Relaxed crystal structures

Au4Al (P213), relaxed in PBE:
{"group": "P2_13", "cell": {"a": 7.037}, "sites": [["Au", "4a", 0.0669, 0.0669, 0.0669], ["Au", "12b", 0.035, 0.8633, 0.6988], ["Al", "4a", 0.6866, 0.6866, 0.6866]]}

Lu2Au2Sn (P42/mnm), relaxed in PBE:
{"group": "P4_2/mnm", "cell": {"a": 7.826, "c": 7.389}, "sites": [["Lu", "4f", 0.3454, 0.3454, 0], ["Lu", "4g", 0.1843, 0.8157, 0], ["Au", "8j", 0.1287, 0.1287, 0.2198], ["Sn", "4d", 0, 0.5, 0.25]]}

HfAu (P4/nmm), relaxed in PBE:
{"group": "P4/nmm", "origin": 2, "cell": {"a": 3.513, "c": 6.373}, "sites": [["Hf", "2c", 0.25, 0.25, 0.6475], ["Au", "2c", 0.25, 0.25, 0.1285]]}

Nb3Au2 (I4/mmm), relaxed in PBE:
{"group": "I4/mmm", "cell": {"a": 3.416, "c": 15.366}, "sites": [["Nb", "2a", 0, 0, 0], ["Nb", "4e", 0, 0, 0.4005], ["Au", "4e", 0, 0, 0.199]]}

Ta2Au (I4/mmm), relaxed in PBE:
{"group": "I4/mmm", "cell": {"a": 3.445, "c": 9.165}, "sites": [["Au", "2a", 0, 0, 0], ["Ta", "4e", 0, 0, 0.3314]]}

TaAu (P4/nmm), relaxed in PBE:
{"group": "P4/nmm", "origin": 2, "cell": {"a": 3.441, "c": 6.04}, "sites": [["Ta", "2c", 0.25, 0.25, 0.6285], ["Au", "2c", 0.25, 0.25, 0.1259]]}

Hf3Au2 (P42/mnm), relaxed in PBE:
{"group": "P4_2/mnm", "cell": {"a": 7.651, "c": 6.977}, "sites": [["Hf", "4f", 0.3505, 0.3505, 0], ["Hf", "4g", 0.198, 0.802, 0], ["Au", "8j", 0.129, 0.129, 0.2088], ["Hf", "4d", 0, 0.5, 0.25]]}

TiAu (P4/nmm), relaxed in PBE:
{"group": "P4/nmm", "origin": 2, "cell": {"a": 3.35, "c": 6.114}, "sites": [["Ti", "2c", 0.25, 0.25, 0.6348], ["Au", "2c", 0.25, 0.25, 0.1405]]}

Hf5IrAu4 (P4/n), relaxed in PBE:
{"group": "P4/n", "origin": 2, "cell": {"a": 7.878, "c": 6.282}, "sites": [["Hf", "2c", 0.25, 0.25, 0.6577], ["Hf", "8g", 0.6545, 0.4606, 0.651], ["Ir", "2c", 0.25, 0.25, 0.156], ["Au", "8g", 0.6542, 0.4509, 0.13]]}

Hf5CuAu4 (P4/n), relaxed in PBE:
{"group": "P4/n", "origin": 2, "cell": {"a": 7.769, "c": 6.359}, "sites": [["Hf", "2c", 0.25, 0.25, 0.6423], ["Hf", "8g", 0.6521, 0.4521, 0.6503], ["Cu", "2c", 0.25, 0.25, 0.1228], ["Au", "8g", 0.6524, 0.4572, 0.123]]}

YHf4OsAu4 (P4/m), relaxed in PBE:
{"group": "P4/m", "cell": {"a": 7.835, "c": 3.238}, "sites": [["Y", "1a", 0, 0, 0], ["Hf", "4j", 0.392, 0.225, 0], ["Os", "1d", 0.5, 0.5, 0.5], ["Au", "4k", 0.0841, 0.3278, 0.5]]}

Hf5NiAu4 (P4/n), relaxed in PBE:
{"group": "P4/n", "origin": 2, "cell": {"a": 7.753, "c": 6.337}, "sites": [["Hf", "2c", 0.25, 0.25, 0.6483], ["Hf", "8g", 0.6544, 0.4573, 0.651], ["Ni", "2c", 0.25, 0.25, 0.145], ["Au", "8g", 0.6537, 0.457, 0.123]]}

Hf5Au4Al (P4/n), relaxed in PBE:
{"group": "P4/n", "origin": 2, "cell": {"a": 7.793, "c": 6.45}, "sites": [["Hf", "2c", 0.25, 0.25, 0.6224], ["Hf", "8g", 0.6486, 0.4444, 0.6495], ["Al", "2c", 0.25, 0.25, 0.1023], ["Au", "8g", 0.653, 0.4591, 0.1217]]}

Hf4TaCuAu4 (P4/n), relaxed in PBE:
{"group": "P4/n", "origin": 2, "cell": {"a": 7.705, "c": 6.321}, "sites": [["Ta", "2c", 0.25, 0.25, 0.6306], ["Hf", "8g", 0.6534, 0.4546, 0.6506], ["Cu", "2c", 0.25, 0.25, 0.1145], ["Au", "8g", 0.6553, 0.4615, 0.124]]}

Hf4TaAu5 (P4/n), relaxed in PBE:
{"group": "P4/n", "origin": 2, "cell": {"a": 7.797, "c": 6.333}, "sites": [["Ta", "2c", 0.25, 0.25, 0.6381], ["Hf", "8g", 0.6516, 0.4532, 0.6475], ["Au", "2c", 0.25, 0.25, 0.1189], ["Au", "8g", 0.6528, 0.4529, 0.1302]]}

Hf2Au (I4/mmm), relaxed in PBE:
{"group": "I4/mmm", "cell": {"a": 3.249, "c": 11.737}, "sites": [["Au", "2a", 0, 0, 0], ["Hf", "4e", 0, 0, 0.3376]]}
